Relaxed structures from a DFT study of these cases:
- a 2-atom Pt cluster on bare monoclinic HfO2(-111)
- a single Pt adatom on bare monoclinic HfO2(-111)
- a 3-atom Pt cluster on bare monoclinic HfO2(-111)
- a 4-atom Pt cluster on bare monoclinic HfO2(-111)
- a 5-atom Pt cluster on bare monoclinic HfO2(-111)
- a 6-atom Pt cluster on bare monoclinic HfO2(-111)

They can include metastable forms and reference structures, such as a clean host or a free molecule. Learned potentials proposed many of the starting structures, and made any amorphous part.

A slab (Hf36O72Pt6), relaxed in r2SCAN+rVV10 with the first 36 atoms held:
114
Lattice="11.8704 0 0 -4.9449 11.0328 0 0 0 27.3" pbc="T T F"
O 7.924 3.174 2
O 2.319 6.852 2
O -3.286 10.529 2
O 10.59 0.416 2.448
O 4.985 4.093 2.448
O -0.62 7.771 2.448
O 4.385 0.5 2.553
O -1.22 4.177 2.553
O 5.045 7.855 2.553
O 8.164 0.628 2.949
Hf 9.442 2.306 2.904
O 2.559 4.306 2.949
Hf 3.837 5.984 2.904
O -3.046 7.983 2.949
Hf -1.768 9.662 2.904
O 1.771 1.988 3.136
O 8.036 5.665 3.136
O 2.431 9.343 3.136
Hf 3.79 2.556 3.16
Hf -1.815 6.234 3.16
Hf 4.451 9.911 3.16
Hf 6.25 0.095 3.445
Hf 0.579 0.316 3.425
Hf 0.645 3.772 3.445
Hf 6.844 3.994 3.425
Hf 6.91 7.45 3.445
Hf 1.239 7.671 3.425
O 5.826 2.098 3.943
O 0.221 5.776 3.943
O 6.486 9.454 3.943
O -0.571 2.208 4.154
O 5.695 5.886 4.154
O 0.09 9.564 4.154
O 8.513 3.06 4.492
O 2.908 6.738 4.492
O -2.697 10.416 4.492
O 3.732 2.88 5.128
O -1.866 6.578 5.135
O 4.394 10.262 5.115
O 6.632 0.184 5.494
O 1.026 3.863 5.501
O 7.3 7.514 5.504
O 0.224 0.276 5.728
O 6.501 3.945 5.735
O 0.886 7.618 5.724
Hf 5.472 2.021 6.036
Hf -0.125 5.708 6.03
Hf 6.153 9.391 6.053
O 4.228 0.423 6.231
O -1.397 4.107 6.184
O 4.889 7.774 6.207
Hf -0.282 2.237 6.287
Hf 5.981 5.921 6.275
Hf 0.38 9.593 6.276
Hf 8.543 3.531 6.477
Hf 2.941 7.221 6.481
Hf -2.673 10.887 6.515
O 9.646 1.688 6.613
O 4.03 5.359 6.557
O -1.547 9.021 6.571
Hf 8.38 0.068 6.733
Hf 2.767 3.773 6.72
Hf -2.834 7.463 6.755
O 2.424 9.192 7.023
O 1.763 1.84 7.053
O 8.044 5.515 7.06
O -3.942 9.283 7.221
O 7.204 1.915 7.287
O 1.618 5.635 7.277
O 4.51 2.913 7.638
O 5.088 10.207 7.586
O -1.091 6.533 7.663
O -0.22 2.827 8.295
O 5.986 6.271 8.317
O 0.393 9.933 8.321
O 8.789 3.577 8.612
O 3.253 7.287 8.635
O -2.292 10.97 8.661
O 2.403 3.707 8.775
O -3.176 7.386 8.852
O 3.075 11.014 8.856
O 0.152 0.172 9.071
Hf 1.445 1.777 9.311
Hf 7.521 1.985 9.323
Hf 7.721 5.415 9.252
Hf 1.991 5.677 9.329
Hf 2.091 9.1 9.302
Hf -3.651 9.423 9.39
O 6.292 8.802 9.466
Hf 4.453 3.329 9.614
Hf -1.122 6.847 9.632
O 0.886 7.427 9.62
Hf 5.162 10.673 9.61
O 6.494 3.786 9.682
O 5.563 1.466 9.828
Hf -1.268 3.455 9.839
O 0.123 5.079 9.943
Hf 5.06 7.176 9.863
Hf -0.459 10.713 9.98
O 9.395 1.668 10.171
O 3.863 5.32 10.209
O -2.346 5.319 10.307
O -1.597 8.81 10.303
O 3.909 9.001 10.431
O 3.108 2.21 10.588
O 0.111 2.331 10.832
O 6.613 6.183 10.81
O 1.109 9.909 10.801
Pt 2.568 0.528 11.648
Pt -0.063 0.54 11.917
Pt -3.009 9.118 11.922
Pt 5.118 9.516 12.073
Pt 6.748 7.559 12.251
Pt 7.08 9.681 13.624

A slab (Hf36O72Pt6), relaxed in r2SCAN+rVV10 with the first 36 atoms held:
114
Lattice="11.8704 0 0 -4.9449 11.0328 0 0 0 27.3" pbc="T T F"
O 7.924 3.174 2
O 2.319 6.852 2
O -3.286 10.529 2
O 10.59 0.416 2.448
O 4.985 4.093 2.448
O -0.62 7.771 2.448
O 4.385 0.5 2.553
O -1.22 4.177 2.553
O 5.045 7.855 2.553
O 8.164 0.628 2.949
Hf 9.442 2.306 2.904
O 2.559 4.306 2.949
Hf 3.837 5.984 2.904
O -3.046 7.983 2.949
Hf -1.768 9.662 2.904
O 1.771 1.988 3.136
O 8.036 5.665 3.136
O 2.431 9.343 3.136
Hf 3.79 2.556 3.16
Hf -1.815 6.234 3.16
Hf 4.451 9.911 3.16
Hf 6.25 0.095 3.445
Hf 0.579 0.316 3.425
Hf 0.645 3.772 3.445
Hf 6.844 3.994 3.425
Hf 6.91 7.45 3.445
Hf 1.239 7.671 3.425
O 5.826 2.098 3.943
O 0.221 5.776 3.943
O 6.486 9.454 3.943
O -0.571 2.208 4.154
O 5.695 5.886 4.154
O 0.09 9.564 4.154
O 8.513 3.06 4.492
O 2.908 6.738 4.492
O -2.697 10.416 4.492
O 3.728 2.903 5.111
O -1.864 6.578 5.13
O 4.405 10.269 5.139
O 6.642 0.152 5.504
O 1.026 3.864 5.488
O 7.301 7.549 5.505
O 0.228 0.266 5.739
O 6.492 3.95 5.728
O 0.899 7.625 5.734
Hf 5.49 2.024 6.042
Hf -0.121 5.703 6.028
O 4.868 7.784 6.148
Hf 6.132 9.396 6.062
O 4.22 0.421 6.204
O -1.385 4.113 6.207
Hf -0.274 2.252 6.29
Hf 5.982 5.92 6.271
Hf 0.375 9.602 6.274
Hf 8.54 3.525 6.49
Hf 2.947 7.209 6.47
Hf -2.674 10.907 6.498
O 9.677 1.674 6.6
O 4.048 5.359 6.604
O -1.582 9.042 6.559
Hf 2.768 3.743 6.728
Hf -2.837 7.461 6.729
Hf 8.411 0.088 6.771
O 1.748 1.847 7.045
O 8.05 5.522 7.022
O 2.44 9.194 7.063
O 7.271 1.909 7.202
O 1.615 5.592 7.28
O -3.988 9.305 7.305
O 4.418 2.852 7.563
O -1.074 6.595 7.636
O 5.161 10.191 7.699
O -0.231 2.758 8.314
O 6.085 6.542 8.26
O 0.363 9.938 8.307
O 8.836 3.606 8.627
O 3.252 7.239 8.579
O -2.369 10.972 8.655
O -3.175 7.374 8.823
O 8.048 0.028 8.887
O 2.456 3.676 8.873
O 6.38 3.859 9.042
Hf 7.76 5.42 9.22
Hf 2.14 9.091 9.232
Hf 7.512 2.04 9.326
Hf 2.009 5.691 9.314
O 5.581 1.431 9.373
Hf 1.359 1.821 9.386
Hf -3.617 9.37 9.351
Hf 4.493 3.297 9.573
Hf -1.112 6.961 9.594
O 0.927 7.498 9.641
O 0.21 0.115 9.659
Hf 5.069 7.126 9.833
Hf 5.116 10.564 9.786
Hf -0.571 10.844 9.845
Hf -1.194 3.563 9.915
O 0.122 5.21 9.857
O 6.404 8.786 10.005
O 9.642 1.694 10.105
O 3.89 5.339 10.198
O -1.734 8.978 10.226
O -2.298 5.443 10.274
O 3.921 8.893 10.289
O 3.261 1.649 10.49
O 0.35 2.67 10.809
O 6.569 6.034 10.791
O 1.046 9.934 10.776
Pt 8.509 2.318 11.769
Pt 6.687 4.276 11.848
Pt 6.537 0.388 12.007
Pt 4.646 2.111 12.034
Pt 4.081 10.936 12.297
Pt 6.681 2.418 13.518

A slab (Hf36O72Pt6), relaxed in r2SCAN+rVV10 with the first 36 atoms held:
114
Lattice="11.8704 0 0 -4.9449 11.0328 0 0 0 27.3" pbc="T T F"
O 7.924 3.174 2
O 2.319 6.852 2
O -3.286 10.529 2
O 10.59 0.416 2.448
O 4.985 4.093 2.448
O -0.62 7.771 2.448
O 4.385 0.5 2.553
O -1.22 4.177 2.553
O 5.045 7.855 2.553
O 8.164 0.628 2.949
Hf 9.442 2.306 2.904
O 2.559 4.306 2.949
Hf 3.837 5.984 2.904
O -3.046 7.983 2.949
Hf -1.768 9.662 2.904
O 1.771 1.988 3.136
O 8.036 5.665 3.136
O 2.431 9.343 3.136
Hf 3.79 2.556 3.16
Hf -1.815 6.234 3.16
Hf 4.451 9.911 3.16
Hf 6.25 0.095 3.445
Hf 0.579 0.316 3.425
Hf 0.645 3.772 3.445
Hf 6.844 3.994 3.425
Hf 6.91 7.45 3.445
Hf 1.239 7.671 3.425
O 5.826 2.098 3.943
O 0.221 5.776 3.943
O 6.486 9.454 3.943
O -0.571 2.208 4.154
O 5.695 5.886 4.154
O 0.09 9.564 4.154
O 8.513 3.06 4.492
O 2.908 6.738 4.492
O -2.697 10.416 4.492
O 3.733 2.887 5.132
O -1.852 6.584 5.129
O 4.371 10.264 5.106
O 6.633 0.185 5.499
O 1.036 3.858 5.506
O 7.298 7.499 5.491
O 0.226 0.282 5.728
O 6.497 3.944 5.737
O 0.907 7.636 5.743
Hf 5.494 2.021 6.039
Hf -0.108 5.707 6.027
Hf 6.148 9.381 6.018
O 4.218 0.432 6.218
O -1.383 4.113 6.185
O 4.885 7.768 6.197
Hf -0.293 2.248 6.302
Hf 5.975 5.913 6.278
Hf 0.387 9.617 6.304
Hf 8.542 3.521 6.482
Hf 2.942 7.237 6.505
Hf -2.676 10.879 6.499
O 9.646 1.684 6.572
O 4.021 5.353 6.559
O -1.532 9.026 6.589
Hf 2.77 3.766 6.729
Hf -2.825 7.46 6.72
Hf 8.368 0.101 6.751
O 8.059 5.515 7.049
O 1.752 1.833 7.074
O 2.413 9.223 7.107
O -3.946 9.269 7.174
O 7.212 1.932 7.301
O 1.618 5.617 7.291
O 5.076 10.2 7.513
O 4.497 2.885 7.637
O -1.064 6.555 7.646
O -0.289 2.764 8.347
O 5.985 6.241 8.311
O 0.409 10.113 8.343
O 8.891 3.562 8.588
O 3.277 7.236 8.628
O -2.361 10.884 8.647
O 2.406 3.689 8.828
O -3.146 7.383 8.817
O 8.166 0.105 8.944
O 0.131 0.097 9.133
Hf 7.756 5.414 9.224
Hf 1.423 1.714 9.268
Hf 2.022 5.686 9.33
O 6.264 8.679 9.32
Hf -3.667 9.342 9.348
Hf 7.541 2.089 9.442
Hf 2.026 9.197 9.399
O 6.457 3.851 9.53
Hf 5.19 10.418 9.527
Hf 4.438 3.255 9.593
Hf -1.092 6.909 9.6
O 0.922 7.479 9.625
O 5.668 1.534 9.91
Hf -1.237 3.556 9.939
O 0.129 5.143 9.945
Hf 5.054 7.085 9.886
Hf -0.577 10.88 9.966
O 3.87 5.268 10.249
O -1.525 8.901 10.219
O 3.252 1.731 10.28
O -2.309 5.404 10.28
O 3.911 8.902 10.46
O 0.336 2.468 10.841
O 6.697 6.208 10.8
O 1.02 10.027 10.823
O 8.882 2.618 10.905
Pt 9.799 0.967 11.584
Pt -2.765 9.621 11.746
Pt 0.429 0.704 11.961
Pt 7.158 7.717 12.044
Pt 5.277 9.48 12.069
Pt 7.293 9.777 13.516

A slab (Hf36O72Pt6, net moment 2 μB), relaxed in PBEsol with the first 36 atoms held:
114
Lattice="11.8704 0 0 -4.9449 11.0328 0 0 0 27.3" pbc="T T F"
O 7.924 3.174 2
O 2.319 6.852 2
O -3.286 10.529 2
O 10.59 0.416 2.448
O 4.985 4.093 2.448
O -0.62 7.771 2.448
O 4.385 0.5 2.553
O -1.22 4.177 2.553
O 5.045 7.855 2.553
O 8.164 0.628 2.949
Hf 9.442 2.306 2.904
O 2.559 4.306 2.949
Hf 3.837 5.984 2.904
O -3.046 7.983 2.949
Hf -1.768 9.662 2.904
O 1.771 1.988 3.136
O 8.036 5.665 3.136
O 2.431 9.343 3.136
Hf 3.79 2.556 3.16
Hf -1.815 6.234 3.16
Hf 4.451 9.911 3.16
Hf 6.25 0.095 3.445
Hf 0.579 0.316 3.425
Hf 0.645 3.772 3.445
Hf 6.844 3.994 3.425
Hf 6.91 7.45 3.445
Hf 1.239 7.671 3.425
O 5.826 2.098 3.943
O 0.221 5.776 3.943
O 6.486 9.454 3.943
O -0.571 2.208 4.154
O 5.695 5.886 4.154
O 0.09 9.564 4.154
O 8.513 3.06 4.492
O 2.908 6.738 4.492
O -2.697 10.416 4.492
O 3.726 2.899 5.143
O -1.872 6.562 5.124
O 4.404 10.249 5.127
O 6.625 0.198 5.492
O 1.042 3.845 5.517
O 7.297 7.536 5.494
O 0.233 0.261 5.727
O 6.499 3.946 5.736
O 0.873 7.608 5.729
Hf 5.451 2.039 6.048
Hf -0.102 5.69 6.045
Hf 6.141 9.369 6.03
O 4.196 0.42 6.17
O -1.382 4.091 6.215
O 4.872 7.788 6.195
Hf 0.366 9.603 6.246
Hf -0.274 2.244 6.273
Hf 5.978 5.933 6.294
O 9.638 1.673 6.539
Hf 8.535 3.521 6.475
O 4.057 5.361 6.542
Hf 2.923 7.192 6.489
Hf -2.678 10.878 6.484
O -1.569 9.025 6.585
Hf 8.376 0.098 6.713
Hf -2.834 7.431 6.732
Hf 2.804 3.776 6.82
O 2.405 9.21 6.963
O 1.755 1.817 7.071
O 8.033 5.501 7.055
O 7.224 1.92 7.278
O 1.659 5.6 7.282
O -3.999 9.266 7.29
O -1.171 6.513 7.6
O 5.183 10.254 7.644
O 4.503 2.85 7.681
O -0.314 2.58 8.315
O 6.081 6.465 8.303
O 0.41 10.165 8.257
O 8.841 3.563 8.606
O 3.259 7.399 8.609
O -2.412 10.902 8.608
O 3.101 11.021 8.799
O 2.345 3.616 8.872
O -3.162 7.358 8.854
O 0.769 7.505 9.171
Hf 2.068 9.126 9.151
Hf 1.47 1.723 9.26
Hf 7.591 1.975 9.325
Hf 7.73 5.419 9.25
Hf -3.622 9.351 9.337
Hf 2 5.749 9.421
O 4.018 5.255 9.515
O 6.53 3.775 9.592
O 0.015 5.099 9.572
Hf -1.141 6.898 9.582
Hf 5.133 10.597 9.615
O 0.218 0.121 9.724
Hf 4.455 3.224 9.76
Hf -1.248 3.474 9.822
O 6.312 8.82 9.822
O 5.738 1.435 9.936
Hf 5.006 7.128 9.895
Hf -0.518 10.783 9.885
O 9.475 1.599 10.218
O -1.732 8.978 10.219
O 3.259 1.536 10.301
O -2.342 5.319 10.309
O 3.896 9.137 10.449
O 0.376 2.667 10.846
O 6.695 6.267 10.831
O 1.042 9.844 10.776
Pt 2.342 8.202 11.623
Pt 1.38 4.231 11.669
Pt 5.442 5.043 11.85
Pt 3.184 5.966 12.286
Pt 3.654 3.44 12.526
Pt 0.703 6.555 12.492

A slab (Hf36O72Pt6, net moment 2 μB), relaxed in rev-vdW-DF2 with the first 36 atoms held:
114
Lattice="11.8704 0 0 -4.9449 11.0328 0 0 0 27.3" pbc="T T F"
O 7.924 3.174 2
O 2.319 6.852 2
O -3.286 10.529 2
O 10.59 0.416 2.448
O 4.985 4.093 2.448
O -0.62 7.771 2.448
O 4.385 0.5 2.553
O -1.22 4.177 2.553
O 5.045 7.855 2.553
O 8.164 0.628 2.949
Hf 9.442 2.306 2.904
O 2.559 4.306 2.949
Hf 3.837 5.984 2.904
O -3.046 7.983 2.949
Hf -1.768 9.662 2.904
O 1.771 1.988 3.136
O 8.036 5.665 3.136
O 2.431 9.343 3.136
Hf 3.79 2.556 3.16
Hf -1.815 6.234 3.16
Hf 4.451 9.911 3.16
Hf 6.25 0.095 3.445
Hf 0.579 0.316 3.425
Hf 0.645 3.772 3.445
Hf 6.844 3.994 3.425
Hf 6.91 7.45 3.445
Hf 1.239 7.671 3.425
O 5.826 2.098 3.943
O 0.221 5.776 3.943
O 6.486 9.454 3.943
O -0.571 2.208 4.154
O 5.695 5.886 4.154
O 0.09 9.564 4.154
O 8.513 3.06 4.492
O 2.908 6.738 4.492
O -2.697 10.416 4.492
O -1.874 6.564 5.138
O 4.399 10.25 5.141
O 3.724 2.903 5.158
O 6.631 0.199 5.506
O 1.046 3.849 5.532
O 7.301 7.538 5.507
O 0.229 0.259 5.747
O 6.493 3.943 5.758
O 0.872 7.606 5.752
Hf 5.452 2.042 6.072
Hf -0.103 5.694 6.066
Hf 6.141 9.373 6.052
O 4.194 0.42 6.186
O -1.384 4.09 6.234
O 4.869 7.788 6.216
Hf -0.276 2.244 6.296
Hf 5.978 5.934 6.318
Hf 0.367 9.605 6.271
Hf 8.532 3.515 6.495
Hf 2.921 7.188 6.512
Hf -2.68 10.873 6.504
O 9.635 1.668 6.556
O 4.056 5.355 6.579
O -1.569 9.02 6.606
Hf 8.374 0.089 6.743
Hf 2.8 3.764 6.849
Hf -2.836 7.423 6.758
O 2.405 9.205 7
O 1.755 1.815 7.098
O 8.032 5.5 7.08
O 7.216 1.914 7.319
O 1.651 5.595 7.327
O -4.006 9.261 7.327
O -1.167 6.506 7.64
O 4.502 2.838 7.729
O 5.188 10.248 7.688
O 6.071 6.459 8.342
O 0.406 10.161 8.3
O -0.324 2.565 8.356
O 8.848 3.561 8.639
O -2.407 10.897 8.64
O 3.259 7.392 8.653
O 3.1 11.018 8.846
O 2.345 3.614 8.921
O -3.164 7.352 8.896
O 0.764 7.501 9.242
Hf 2.069 9.122 9.212
Hf 1.465 1.719 9.31
Hf 7.725 5.418 9.299
Hf 7.585 1.973 9.378
Hf -3.623 9.346 9.389
Hf 1.993 5.737 9.474
O 6.518 3.777 9.623
O 0.009 5.093 9.626
O 4.015 5.255 9.623
Hf -1.148 6.889 9.64
Hf 5.131 10.595 9.674
O 0.218 0.117 9.787
Hf 4.45 3.22 9.827
Hf -1.255 3.464 9.883
O 6.315 8.813 9.877
Hf -0.527 10.779 9.945
O 5.735 1.433 10.008
Hf 5.008 7.127 9.957
O 9.463 1.599 10.296
O -1.741 8.973 10.294
O 3.245 1.525 10.372
O -2.353 5.306 10.386
O 3.898 9.13 10.514
O 1.042 9.846 10.839
O 0.38 2.665 10.905
O 6.701 6.27 10.888
Pt 2.341 8.19 11.723
Pt 1.403 4.222 11.773
Pt 5.475 5.041 11.978
Pt 3.2 5.958 12.444
Pt 3.689 3.4 12.644
Pt 0.688 6.549 12.631

A slab (Hf36O72Pt6), relaxed in PBEsol with the first 36 atoms held:
114
Lattice="11.8704 0 0 -4.9449 11.0328 0 0 0 27.3" pbc="T T F"
O 7.924 3.174 2
O 2.319 6.852 2
O -3.286 10.529 2
O 10.59 0.416 2.448
O 4.985 4.093 2.448
O -0.62 7.771 2.448
O 4.385 0.5 2.553
O -1.22 4.177 2.553
O 5.045 7.855 2.553
O 8.164 0.628 2.949
Hf 9.442 2.306 2.904
O 2.559 4.306 2.949
Hf 3.837 5.984 2.904
O -3.046 7.983 2.949
Hf -1.768 9.662 2.904
O 1.771 1.988 3.136
O 8.036 5.665 3.136
O 2.431 9.343 3.136
Hf 3.79 2.556 3.16
Hf -1.815 6.234 3.16
Hf 4.451 9.911 3.16
Hf 6.25 0.095 3.445
Hf 0.579 0.316 3.425
Hf 0.645 3.772 3.445
Hf 6.844 3.994 3.425
Hf 6.91 7.45 3.445
Hf 1.239 7.671 3.425
O 5.826 2.098 3.943
O 0.221 5.776 3.943
O 6.486 9.454 3.943
O -0.571 2.208 4.154
O 5.695 5.886 4.154
O 0.09 9.564 4.154
O 8.513 3.06 4.492
O 2.908 6.738 4.492
O -2.697 10.416 4.492
O 3.732 2.883 5.129
O -1.865 6.576 5.134
O 4.39 10.258 5.113
O 6.629 0.183 5.492
O 1.027 3.864 5.5
O 7.295 7.514 5.501
O 0.225 0.275 5.721
O 6.502 3.946 5.731
O 0.89 7.616 5.723
Hf 5.472 2.016 6.025
Hf -0.126 5.705 6.026
Hf 6.147 9.386 6.048
O 4.223 0.423 6.223
O -1.397 4.106 6.178
O 4.882 7.77 6.202
Hf -0.282 2.239 6.281
Hf 5.983 5.924 6.277
Hf 0.381 9.597 6.273
Hf 8.539 3.532 6.472
Hf 2.936 7.217 6.488
Hf -2.681 10.88 6.508
O 9.647 1.69 6.61
O 4.03 5.357 6.567
O -1.545 9.022 6.567
Hf 8.384 0.068 6.736
Hf 2.766 3.771 6.73
Hf -2.833 7.466 6.755
O 1.76 1.839 7.049
O 2.41 9.191 7.034
O 8.041 5.518 7.053
O -3.944 9.277 7.21
O 7.212 1.917 7.275
O 1.621 5.622 7.282
O 4.51 2.906 7.631
O 5.081 10.203 7.577
O -1.09 6.537 7.657
O -0.217 2.836 8.288
O 5.994 6.29 8.316
O 0.383 9.97 8.321
O 8.802 3.59 8.606
O 3.251 7.284 8.644
O -2.303 10.957 8.645
O 2.405 3.687 8.799
O -3.17 7.394 8.848
O 3.077 11.02 8.856
O 0.136 0.17 9.032
Hf 7.726 5.421 9.241
Hf 1.427 1.751 9.285
Hf 7.544 1.996 9.307
Hf 2.001 5.675 9.329
Hf 2.072 9.107 9.307
O 6.282 8.804 9.449
Hf -3.663 9.432 9.388
Hf 4.47 3.315 9.596
O 6.494 3.794 9.642
Hf -1.123 6.854 9.627
O 0.883 7.428 9.614
Hf 5.151 10.674 9.615
O 5.613 1.475 9.836
Hf -1.261 3.465 9.832
Hf 5.069 7.182 9.875
O 0.13 5.083 9.952
Hf -0.468 10.762 9.963
O 9.404 1.68 10.158
O 3.87 5.296 10.199
O -2.338 5.323 10.295
O -1.595 8.822 10.313
O 3.886 9.001 10.429
O 3.19 2.056 10.515
O 0.096 2.308 10.835
O 6.617 6.156 10.811
O 1.071 9.918 10.793
Pt 2.421 0.533 11.602
Pt -0.164 0.518 11.897
Pt -3.011 9.073 11.892
Pt 5.106 9.496 12.041
Pt 6.76 7.535 12.233
Pt 7.065 9.655 13.573

A slab (Hf36O72Pt6), relaxed in rev-vdW-DF2 with the first 36 atoms held:
114
Lattice="11.8704 0 0 -4.9449 11.0328 0 0 0 27.3" pbc="T T F"
O 7.924 3.174 2
O 2.319 6.852 2
O -3.286 10.529 2
O 10.59 0.416 2.448
O 4.985 4.093 2.448
O -0.62 7.771 2.448
O 4.385 0.5 2.553
O -1.22 4.177 2.553
O 5.045 7.855 2.553
O 8.164 0.628 2.949
Hf 9.442 2.306 2.904
O 2.559 4.306 2.949
Hf 3.837 5.984 2.904
O -3.046 7.983 2.949
Hf -1.768 9.662 2.904
O 1.771 1.988 3.136
O 8.036 5.665 3.136
O 2.431 9.343 3.136
Hf 3.79 2.556 3.16
Hf -1.815 6.234 3.16
Hf 4.451 9.911 3.16
Hf 6.25 0.095 3.445
Hf 0.579 0.316 3.425
Hf 0.645 3.772 3.445
Hf 6.844 3.994 3.425
Hf 6.91 7.45 3.445
Hf 1.239 7.671 3.425
O 5.826 2.098 3.943
O 0.221 5.776 3.943
O 6.486 9.454 3.943
O -0.571 2.208 4.154
O 5.695 5.886 4.154
O 0.09 9.564 4.154
O 8.513 3.06 4.492
O 2.908 6.738 4.492
O -2.697 10.416 4.492
O 3.726 2.88 5.142
O -1.87 6.578 5.149
O 4.389 10.26 5.129
O 6.635 0.185 5.506
O 1.03 3.865 5.514
O 7.301 7.517 5.517
O 0.223 0.273 5.744
O 0.884 7.614 5.742
O 6.497 3.942 5.751
Hf 5.471 2.019 6.049
Hf -0.128 5.708 6.047
Hf 6.148 9.389 6.07
O -1.4 4.104 6.2
O 4.881 7.77 6.222
O 4.222 0.42 6.25
Hf -0.28 2.241 6.309
Hf 5.982 5.923 6.299
Hf 0.381 9.597 6.299
Hf 8.536 3.524 6.495
Hf 2.933 7.212 6.506
Hf -2.683 10.877 6.534
O 9.646 1.683 6.633
O 4.028 5.353 6.58
O -1.549 9.017 6.592
Hf 8.382 0.059 6.766
Hf 2.765 3.763 6.755
Hf -2.837 7.457 6.786
O 1.759 1.834 7.083
O 8.04 5.512 7.084
O 2.413 9.188 7.057
O 7.202 1.907 7.318
O 1.611 5.622 7.317
O -3.952 9.276 7.26
O 5.089 10.193 7.624
O 4.514 2.903 7.672
O -1.091 6.524 7.701
O -0.228 2.821 8.337
O 5.979 6.271 8.356
O 0.377 9.943 8.364
O 8.796 3.578 8.642
O 3.252 7.281 8.674
O -2.296 10.967 8.699
O 2.402 3.69 8.829
O -3.178 7.381 8.896
O 3.074 11.006 8.901
O 0.139 0.165 9.12
Hf 7.719 5.411 9.295
Hf 1.437 1.758 9.356
Hf 7.528 1.982 9.365
Hf 1.991 5.67 9.381
Hf 2.078 9.097 9.356
O 6.287 8.794 9.532
Hf -3.654 9.42 9.451
Hf 4.457 3.319 9.658
O 6.491 3.783 9.722
Hf -1.131 6.842 9.685
O 0.877 7.423 9.673
Hf 5.15 10.66 9.678
O 5.58 1.46 9.886
Hf -1.271 3.449 9.898
Hf 5.059 7.168 9.933
O 0.125 5.07 10.012
Hf -0.473 10.729 10.032
O 9.387 1.667 10.234
O 3.856 5.306 10.277
O -2.353 5.311 10.372
O -1.616 8.808 10.373
O 3.887 8.987 10.496
O 3.143 2.143 10.624
O 0.099 2.31 10.905
O 6.616 6.156 10.87
O 1.086 9.902 10.863
Pt 2.49 0.528 11.71
Pt -0.14 0.522 12.014
Pt -3.043 9.077 11.997
Pt 5.082 9.51 12.151
Pt 6.719 7.499 12.356
Pt 7.036 9.644 13.716
